Relaxed structures: Pnma ScAlO3(001) on Ia-3 Y2O3(110)

2 cells of ScAlO3(001) on 1 of Y2O3(110), with [1-10] along [1-1-1]; the film is strained by +4.2% and +1.3% in the plane and −1.7% along its normal. The learned potential PET-MAD placed the film on the substrate, for up to three pairs of terminations. DFT then relaxed up to 6 Å on each side of the interface, with the rest of the substrate held and the rest of the film rigid, and the same atoms of each slab alone.

The interface (32 Al, 156 O, 32 Sc and 40 Y atoms), relaxed in r2SCAN+rVV10:
260
Lattice="9.167 0 0 -3.0557 8.6428 0 0 0 51.2" pbc="T T F"
O 5.155 0.825 6.831
O 5.423 8.007 6.844
Y 1.737 5.123 6.878
O 3.927 5.138 6.918
O -0.431 5.522 7.04
Y 4.38 2.929 7.079
Y -1.753 7.263 7.092
O 2.05 3.072 7.164
O 6.492 3.27 7.226
Y 7.308 1.183 7.252
Y 4.395 6.605 8.456
O -0.757 8.548 8.456
O 2.039 6.404 8.587
O -0.489 2.272 8.741
Y -1.496 4.283 8.707
Y 1.501 8.625 8.774
O 6.604 6.33 8.863
O 6.793 0.095 9.11
Y 1.686 2.013 9.059
O 4.019 2.173 9.102
O 6.594 3.25 10.521
O 4.067 5.609 10.5
Y -1.328 7.403 10.473
O -0.473 5.261 10.604
Y 7.82 1.367 10.684
Y 1.728 5.679 10.703
O 2.052 3.471 10.77
O 0.835 7.836 10.846
O 0.85 0.788 10.859
Y 4.398 3.394 10.924
O 3.917 8.638 12.233
Y 7.441 4.462 12.309
O -2.329 6.713 12.315
O 3.783 1.839 12.471
Y 1.528 2.161 12.553
O -0.727 2.482 12.634
Y 4.583 6.482 12.553
O 2.329 6.251 12.791
Y 1.726 8.502 12.796
O 5.25 4.326 12.872
Y 7.838 0.94 14.181
O 0.994 0.853 14.341
O 2.194 3.515 14.26
O -0.862 5.123 14.269
Y 4.385 2.96 14.424
Y -1.726 7.282 14.424
O 0.473 7.704 14.506
O 5.638 1.08 14.588
O 5.117 7.377 14.579
Y 1.329 5.542 14.667
O 5.385 4.231 15.976
O 8.173 2.119 16.057
Y 1.329 2.301 16.052
O 2.583 6.624 16.214
Y 4.583 0 16.295
Y -1.528 4.321 16.295
O 3.529 2.018 16.377
Y 4.782 6.342 16.538
O -2.061 6.524 16.533
O 0.727 4.412 16.614
Y 4.782 3.101 17.923
O 0.994 1.265 18.011
O 0.473 7.563 18.003
O 5.638 0.939 18.084
Y 7.838 1.361 18.166
Y 1.726 5.683 18.166
O 5.117 7.789 18.249
O 6.973 3.52 18.322
O 3.917 5.128 18.33
Y -1.726 7.703 18.41
O 0.86 4.32 19.718
Y 4.38 0.149 19.807
O 3.801 2.404 19.828
Y 1.533 2.161 20.023
O 6.846 6.155 19.959
Y 4.6 6.471 20.044
O 2.348 6.82 20.121
Y -1.319 4.172 20.248
O 8.436 1.922 20.259
O -0.879 8.637 20.318
Y 1.772 5.289 21.685
O 5.251 0.852 21.784
O 4.088 5.177 21.838
O 5.271 7.818 21.815
Y -1.706 7.281 21.937
Y 4.371 2.97 21.967
O 2.121 3.081 22.04
O 6.555 3.405 21.98
O -0.463 5.408 22.073
Y 7.457 1.218 22.177
O -0.616 8.635 23.158
O -0.396 2.402 23.404
O 2.134 6.509 23.457
Y -1.472 4.284 23.617
Y 4.366 6.697 23.566
Y 1.52 8.585 23.709
Y 1.663 1.881 23.802
O 6.607 6.273 24.098
O 6.903 0.193 24.182
O 3.914 2.229 24.277
O -1.187 4.352 25.809
O 4.383 6.724 25.805
O 1.337 2.649 25.851
O 1.777 8.641 25.901
Sc 6.558 6.203 26.137
O 2.311 0.298 26.174
O 5.422 4.432 26.217
Sc 6.878 0.042 26.292
Sc 3.68 1.971 26.269
Sc 0.736 4.46 26.639
Al 0.724 1.147 26.796
Al 6.82 3.278 26.797
Al 3.792 5.365 26.818
Al 0.61 7.649 26.822
O 8.076 1.826 26.95
O 1.961 6.113 27.012
O -0.673 6.439 27.395
O 6.163 8.089 27.371
O 5.46 2.13 27.467
O 3.145 3.75 27.476
O 1.422 1.622 28.349
O 7.05 4.137 28.329
O 4.552 5.891 28.322
O 0.844 8.503 28.348
O 3.517 8.337 28.388
O 0.484 4.053 28.512
Sc 5.034 3.937 28.938
Al 5.22 0.997 29.013
Al 5.201 7.496 28.985
Sc -1.151 8.307 28.953
Al 2.201 3.148 29.075
Al -0.941 5.37 29.062
Sc -0.673 2.413 29.221
Sc 2.392 6.741 29.21
O 3.845 2.309 29.631
O -2.276 6.641 29.608
O 8.792 0.425 29.961
O 6.532 2.021 29.978
O 2.675 4.752 29.986
O 0.409 6.352 29.978
O 1.166 2.62 30.599
O -1.093 4.222 30.595
O 4.212 6.948 30.566
O 1.98 8.527 30.572
O 2.303 0.137 30.88
O 5.358 4.458 30.88
Sc 6.958 0.238 31.339
Sc 0.846 4.559 31.339
Al 0.632 1.019 31.476
Al 6.744 3.179 31.476
Al 3.688 5.34 31.476
Al 0.632 7.501 31.476
Sc 3.476 1.799 31.611
Sc 6.531 6.12 31.611
O 8.13 1.903 32.069
O 2.019 6.224 32.069
O 5.418 2.16 32.412
O 3.139 3.744 32.403
O -0.694 6.481 32.412
O 6.195 8.066 32.403
O 3.889 0.002 32.959
O 1.613 1.585 32.968
O 6.944 4.324 32.959
O 4.669 5.906 32.968
O 0.489 4.064 33.302
O 3.545 8.385 33.302
Sc 5.001 3.961 33.761
Sc -1.11 8.282 33.761
Al 5.216 1.018 33.897
Al 2.159 3.18 33.896
Al -0.895 5.34 33.897
Al 5.215 7.501 33.896
Sc -0.68 2.397 34.03
Sc 2.376 6.719 34.03
O 3.83 2.296 34.489
O -2.281 6.617 34.489
O 8.82 0.453 34.824
O 6.543 2.038 34.833
O 2.708 4.774 34.824
O 0.432 6.359 34.833
O 1.176 2.613 35.387
O -1.098 4.198 35.38
O 4.232 6.935 35.387
O 1.957 8.519 35.38
O 2.303 0.137 35.72
O 5.358 4.458 35.72
Sc 6.958 0.238 36.179
Sc 0.846 4.559 36.179
Al 0.632 1.019 36.316
Al 6.744 3.179 36.316
Al 3.688 5.34 36.316
Al 0.632 7.501 36.316
Sc 3.476 1.799 36.451
Sc 6.531 6.12 36.451
O 8.13 1.903 36.909
O 2.019 6.224 36.909
O 3.139 3.744 37.243
O 6.195 8.066 37.243
O 5.418 2.16 37.252
O -0.694 6.481 37.252
O 3.889 0.002 37.799
O 1.613 1.585 37.808
O 6.944 4.324 37.799
O 4.669 5.906 37.808
O 0.489 4.064 38.142
O 3.545 8.385 38.142
Sc 5.001 3.961 38.601
Sc -1.11 8.282 38.601
Al 5.216 1.018 38.736
Al 2.159 3.18 38.736
Al -0.895 5.34 38.736
Al 5.215 7.501 38.736
Sc -0.68 2.397 38.87
Sc 2.376 6.719 38.87
O 3.83 2.296 39.329
O -2.281 6.617 39.329
O 8.789 0.459 39.651
O 6.557 2.038 39.652
O 2.677 4.78 39.651
O 0.445 6.359 39.652
O 1.141 2.612 40.224
O -1.093 4.188 40.221
O 4.197 6.933 40.224
O 1.963 8.509 40.221
O 2.313 0.153 40.559
O 5.368 4.474 40.559
Sc 6.959 0.245 40.99
Sc 0.848 4.566 40.99
Al 0.648 1.024 41.16
Al 6.745 3.194 41.156
Al 3.703 5.346 41.16
Al 0.634 7.516 41.156
Sc 3.47 1.785 41.326
Sc 6.526 6.106 41.326
O 8.104 1.856 41.757
O 1.992 6.177 41.757
O 5.457 2.103 41.965
O 3.111 3.765 41.967
O -0.654 6.425 41.965
O 6.166 8.086 41.967
O 3.923 0.003 42.674
O 1.636 1.621 42.677
O 6.978 4.324 42.674
O 4.691 5.942 42.677
O 0.416 3.951 43.346
O 3.472 8.273 43.346
Al 5.25 1.129 43.5
Al 2.258 3.244 43.499
Al -0.861 5.45 43.5
Al 5.314 7.566 43.499
Sc 4.976 3.912 43.557
Sc -1.135 8.233 43.557
Sc 8.294 2.126 43.738
Sc 2.183 6.447 43.738
O 3.809 2.262 44
O -2.303 6.584 44
O -0.096 0.387 44.361
O 6.394 2.284 44.359
O 2.959 4.708 44.361
O 0.283 6.605 44.359

The strained slab of Pnma ScAlO3(001) alone (32 Al, 96 O and 32 Sc atoms), relaxed in r2SCAN+rVV10:
160
Lattice="9.167 0 0 -3.0557 8.6428 0 0 0 32" pbc="T T F"
O 4.871 0.115 6.76
O 1.423 2.55 6.758
O -1.24 4.435 6.76
O 4.479 6.873 6.758
O 2.285 0.111 7.109
O 5.341 4.433 7.109
Sc 0.668 4.307 7.365
Sc 3.724 8.629 7.365
Sc 3.443 1.749 7.539
Sc 6.499 6.071 7.539
Al 0.731 1.094 7.618
Al 6.785 3.295 7.618
Al 3.786 5.416 7.617
Al 0.674 7.616 7.617
O 8.056 1.792 7.789
O 1.944 6.113 7.787
O 5.452 2.167 8.428
O 3.165 3.784 8.426
O -0.659 6.488 8.428
O 6.221 8.105 8.426
O 1.584 1.603 9.15
O 6.981 4.267 9.152
O 4.639 5.925 9.15
O 0.87 8.588 9.152
O 0.464 4.019 9.345
O 3.52 8.34 9.345
Sc 4.995 3.946 9.788
Sc -1.116 8.267 9.788
Al 5.218 1.037 9.945
Al 2.178 3.186 9.944
Al -0.893 5.358 9.945
Al 5.234 7.508 9.944
Sc -0.675 2.412 10.116
Sc 2.381 6.734 10.117
O 3.844 2.317 10.546
O -2.268 6.639 10.546
O 8.784 0.452 10.877
O 6.548 2.032 10.88
O 2.673 4.773 10.877
O 0.436 6.353 10.88
O 1.15 2.622 11.453
O -1.082 4.203 11.454
O 4.206 6.943 11.453
O 1.974 8.524 11.454
O 2.304 0.139 11.775
O 5.36 4.46 11.775
Sc 6.96 0.24 12.234
Sc 0.848 4.561 12.234
Al 0.634 1.021 12.371
Al 6.745 3.182 12.371
Al 3.69 5.343 12.371
Al 0.634 7.503 12.371
Sc 3.477 1.801 12.506
Sc 6.533 6.123 12.506
O 8.132 1.905 12.965
O 2.021 6.227 12.965
O 5.419 2.162 13.307
O 3.141 3.747 13.298
O -0.692 6.484 13.307
O 6.197 8.068 13.298
O 3.891 0.005 13.854
O 1.615 1.587 13.864
O 6.946 4.326 13.854
O 4.671 5.909 13.864
O 0.491 4.066 14.197
O 3.547 8.387 14.197
Sc 5.003 3.963 14.656
Sc -1.108 8.284 14.656
Al 5.218 1.021 14.792
Al 2.161 3.182 14.792
Al -0.894 5.342 14.792
Al 5.217 7.503 14.792
Sc -0.678 2.4 14.925
Sc 2.378 6.721 14.925
O 3.832 2.298 15.384
O -2.279 6.62 15.384
O 8.822 0.455 15.719
O 6.545 2.04 15.729
O 2.71 4.777 15.719
O 0.433 6.362 15.729
O 1.178 2.616 16.282
O -1.097 4.2 16.275
O 4.234 6.937 16.282
O 1.959 8.522 16.275
O 2.304 0.139 16.615
O 5.36 4.46 16.615
Sc 6.96 0.24 17.074
Sc 0.848 4.561 17.074
Al 0.634 1.021 17.211
Al 6.745 3.182 17.211
Al 3.69 5.343 17.211
Al 0.634 7.503 17.211
Sc 3.477 1.801 17.346
Sc 6.533 6.123 17.346
O 8.132 1.905 17.805
O 2.021 6.227 17.805
O 5.419 2.162 18.147
O 3.141 3.747 18.138
O -0.692 6.484 18.147
O 6.197 8.068 18.138
O 3.891 0.005 18.694
O 1.615 1.587 18.703
O 6.946 4.326 18.694
O 4.671 5.909 18.703
O 0.491 4.066 19.037
O 3.547 8.387 19.037
Sc 5.003 3.963 19.496
Sc -1.108 8.284 19.496
Al 5.218 1.021 19.632
Al 2.161 3.182 19.631
Al -0.894 5.342 19.632
Al 5.217 7.503 19.631
Sc -0.678 2.4 19.765
Sc 2.378 6.721 19.765
O 3.832 2.298 20.224
O -2.279 6.62 20.224
O 8.79 0.461 20.547
O 6.559 2.04 20.547
O 2.679 4.782 20.547
O 0.447 6.362 20.547
O 1.143 2.614 21.119
O -1.091 4.19 21.116
O 4.198 6.935 21.119
O 1.965 8.512 21.116
O 2.314 0.155 21.454
O 5.37 4.477 21.454
Sc 6.961 0.247 21.885
Sc 0.85 4.568 21.885
Al 0.649 1.026 22.055
Al 6.747 3.197 22.052
Al 3.705 5.348 22.055
Al 0.636 7.518 22.052
Sc 3.472 1.787 22.221
Sc 6.527 6.109 22.221
O 8.106 1.858 22.652
O 1.994 6.179 22.652
O 5.459 2.106 22.861
O 3.112 3.767 22.862
O -0.652 6.427 22.861
O 6.168 8.088 22.862
O 3.925 0.005 23.569
O 1.638 1.623 23.572
O 6.98 4.327 23.569
O 4.693 5.944 23.572
O 0.418 3.953 24.242
O 3.474 8.275 24.242
Al 5.252 1.131 24.395
Al 2.26 3.247 24.395
Al -0.859 5.452 24.395
Al 5.316 7.568 24.395
Sc 4.978 3.914 24.453
Sc -1.133 8.235 24.453
Sc 8.296 2.128 24.633
Sc 2.184 6.45 24.633
O 3.81 2.265 24.896
O -2.301 6.586 24.896
O -0.095 0.389 25.256
O 6.396 2.286 25.254
O 2.961 4.71 25.256
O 0.285 6.608 25.254

The interface (32 Al, 156 O, 32 Sc and 40 Y atoms), relaxed in r2SCAN+rVV10:
260
Lattice="9.167 0 0 -3.0557 8.6428 0 0 0 50.4" pbc="T T F"
O 0.858 4.26 6.593
O 3.828 2.338 6.656
Y 4.315 0.217 6.782
O 6.652 5.924 6.812
O 2.449 6.985 6.854
Y 1.542 2.227 6.961
Y 4.61 6.529 6.988
Y -1.24 4.171 7.136
O 2.268 0.02 7.201
O -0.659 1.963 7.164
Y 1.724 5.346 8.303
O 5.252 7.834 8.537
O 5.252 0.819 8.602
O 4.039 5.229 8.58
Y -1.715 7.266 8.613
Y 4.409 2.998 8.692
O 6.603 3.384 8.834
O -0.465 5.402 8.836
Y 7.477 1.26 8.94
O 2.087 3.108 8.879
O -0.732 8.544 10.249
O 2.057 6.441 10.324
Y 4.379 6.633 10.37
O -0.462 2.312 10.516
Y 4.58 0.002 10.602
Y -1.515 4.332 10.588
O 6.586 6.342 10.65
Y 1.736 2.026 10.819
O 4.054 2.213 10.82
O 6.852 0.077 10.912
Y -1.329 7.422 12.209
O 6.584 3.242 12.288
O 4.05 5.587 12.297
O -0.473 5.26 12.37
Y 7.838 1.361 12.452
O 2.061 3.468 12.535
Y 1.726 5.683 12.452
O 0.862 0.806 12.616
O 0.861 7.841 12.608
Y 4.385 3.381 12.695
O 3.917 8.638 14.004
Y 7.441 4.462 14.08
O -2.329 6.713 14.086
O 3.783 1.839 14.242
Y 1.528 2.161 14.323
Y 4.583 6.482 14.323
O -0.727 2.482 14.405
O 5.25 4.326 14.643
O 2.329 6.251 14.561
Y 1.726 8.502 14.567
Y 7.838 0.94 15.951
O 2.194 3.515 16.031
O -0.862 5.123 16.039
O 0.994 0.853 16.112
Y 4.385 2.96 16.195
Y -1.726 7.282 16.195
O 0.473 7.704 16.277
O 5.638 1.08 16.359
Y 1.329 5.542 16.438
O 5.117 7.377 16.35
O 5.385 4.231 17.747
O 8.173 2.119 17.828
Y 1.329 2.301 17.823
O 2.583 6.624 17.985
Y 4.583 0 18.066
O 3.529 2.018 18.147
Y -1.528 4.321 18.066
Y 4.782 6.342 18.309
O -2.061 6.524 18.304
O 0.727 4.412 18.385
O 5.623 0.92 19.844
O 0.988 1.268 19.797
Y 4.804 3.109 19.751
O 0.451 7.567 19.798
Y 7.811 1.361 19.921
O 7.042 3.543 20.048
O 3.865 5.118 20.029
Y 1.714 5.643 19.958
O 5.112 7.78 20.02
Y -1.786 7.687 20.171
O 3.599 2.22 21.438
Y 4.305 0.101 21.467
O 0.798 4.347 21.611
O 6.827 6.128 21.747
Y 1.45 2.175 21.778
Y 4.51 6.412 21.854
O 2.294 6.913 21.93
O -0.647 1.841 22.009
Y 7.71 4.091 22.121
O 2.15 0.003 22.176
O 6.161 2.679 22.608
O 3.751 4.771 22.928
Y 4.282 2.853 23.48
Y 1.642 5.395 23.52
Y -1.828 7.275 23.58
O 5.138 7.629 23.631
Y 7.451 1.084 23.753
O -0.736 5.253 24.173
O 1.794 3.316 24.457
O 5.39 0.756 24.557
O 0.243 0.934 25.141
O 0.504 7.344 25.105
O 7.218 2.701 25.289
O 2.92 5.748 25.33
O 4.388 3.191 25.638
Sc -0.013 2.873 25.849
O -1.951 7.236 25.761
Sc 2.394 7.589 25.893
Al 2.598 4.032 26.024
Al -0.503 5.968 25.958
Al 5.776 1.784 26.075
Al 5.684 8.215 26.217
Sc 2.375 0.224 26.353
Sc 5.44 4.682 26.52
O 7.065 0.346 26.592
O 0.841 4.741 26.593
O 4.361 0.705 27.016
O 2.067 2.307 26.975
O -1.759 5.011 27.02
O 5.133 6.643 27.053
O 5.913 2.827 27.632
O 3.545 4.512 27.62
O -0.202 7.173 27.622
O 0.558 0.155 27.671
O -0.558 2.578 27.89
O 2.422 6.975 27.927
Sc 3.898 2.524 28.346
Sc -2.151 6.786 28.355
Al 1.081 1.764 28.522
Al 7.279 3.855 28.486
Al 4.066 6.138 28.501
Sc 7.414 0.962 28.634
Sc 1.273 5.304 28.579
Al 1.095 8.232 28.553
O 5.798 5.156 29.048
O 2.761 0.881 29.088
O 5.466 0.621 29.44
O 1.616 3.344 29.423
O -0.648 4.938 29.423
O 4.646 7.668 29.444
O 0.09 1.184 30.012
O 7.013 2.764 29.99
O 3.131 5.514 29.998
O 0.866 7.111 30.02
O 4.279 3.03 30.324
O -1.832 7.351 30.324
Sc -0.233 3.131 30.783
Sc 2.823 7.452 30.783
Al 5.668 1.749 30.92
Al 2.612 3.91 30.92
Al -0.444 6.07 30.92
Al 5.668 8.231 30.92
Sc 2.4 0.368 31.055
Sc 5.455 4.69 31.055
O 7.058 0.47 31.513
O 0.946 4.791 31.513
O 4.346 0.7 31.847
O -1.766 5.021 31.847
O 2.093 2.32 31.856
O 5.148 6.641 31.856
O 0.568 0.159 32.403
O 5.874 2.862 32.412
O 3.624 4.48 32.403
O -0.237 7.184 32.412
O -0.581 2.629 32.746
O 2.475 6.951 32.746
Sc 3.929 2.527 33.205
Sc -2.182 6.849 33.205
Al 1.084 1.749 33.34
Al 7.196 3.909 33.34
Al 4.139 6.07 33.34
Al 1.085 8.23 33.34
Sc 7.405 0.971 33.474
Sc 1.293 5.293 33.474
O 2.75 0.869 33.933
O 5.806 5.19 33.933
O 5.46 0.637 34.268
O 1.602 3.34 34.277
O -0.651 4.958 34.268
O 4.658 7.661 34.277
O 0.075 1.177 34.824
O 6.99 2.793 34.831
O 3.131 5.498 34.824
O 0.878 7.115 34.831
O 4.279 3.03 35.164
O -1.832 7.351 35.164
Sc -0.233 3.131 35.623
Sc 2.823 7.452 35.623
Al 5.668 1.749 35.76
Al 2.612 3.91 35.76
Al -0.444 6.07 35.76
Al 5.668 8.231 35.76
Sc 2.4 0.368 35.895
Sc 5.455 4.69 35.895
O 7.058 0.47 36.353
O 0.946 4.791 36.353
O 4.346 0.7 36.687
O 2.093 2.32 36.696
O -1.766 5.021 36.687
O 5.148 6.641 36.696
O 0.568 0.159 37.243
O 3.624 4.48 37.243
O 5.874 2.862 37.252
O -0.237 7.184 37.252
O -0.581 2.629 37.586
O 2.475 6.951 37.586
Sc 3.929 2.527 38.045
Sc -2.182 6.849 38.045
Al 1.084 1.749 38.18
Al 7.196 3.909 38.18
Al 4.139 6.07 38.18
Al 1.085 8.23 38.18
Sc 7.405 0.971 38.314
Sc 1.293 5.293 38.314
O 2.75 0.869 38.773
O 5.806 5.19 38.773
O 5.476 0.609 39.095
O 1.598 3.353 39.095
O -0.635 4.931 39.095
O 4.654 7.674 39.095
O 0.063 1.179 39.665
O 7 2.76 39.667
O 3.119 5.5 39.665
O 0.889 7.081 39.667
O 4.291 3.045 40.003
O -1.82 7.366 40.003
Sc -0.227 3.135 40.434
Sc 2.829 7.456 40.434
Al 5.668 1.765 40.604
Al 2.625 3.916 40.6
Al -0.444 6.087 40.604
Al 5.681 8.238 40.6
Sc 2.389 0.358 40.769
Sc 5.444 4.68 40.769
O 7.022 0.429 41.201
O 0.911 4.751 41.201
O 4.375 0.679 41.411
O 2.026 2.338 41.409
O -1.736 5.001 41.411
O 5.082 6.659 41.409
O 0.558 0.191 42.118
O 5.901 2.896 42.121
O 3.613 4.513 42.118
O -0.211 7.217 42.121
O -0.663 2.522 42.79
O 2.393 6.844 42.79
Al 1.176 1.818 42.944
Al 7.224 4.024 42.943
Al 4.232 6.14 42.944
Al 1.113 8.345 42.943
Sc 3.891 2.487 43.001
Sc -2.22 6.809 43.001
Sc 7.213 0.699 43.182
Sc 1.102 5.02 43.182
O 2.726 0.837 43.444
O 5.781 5.158 43.444
O 5.315 0.851 43.805
O 1.884 3.282 43.803
O -0.797 5.173 43.805
O 4.94 7.603 43.803
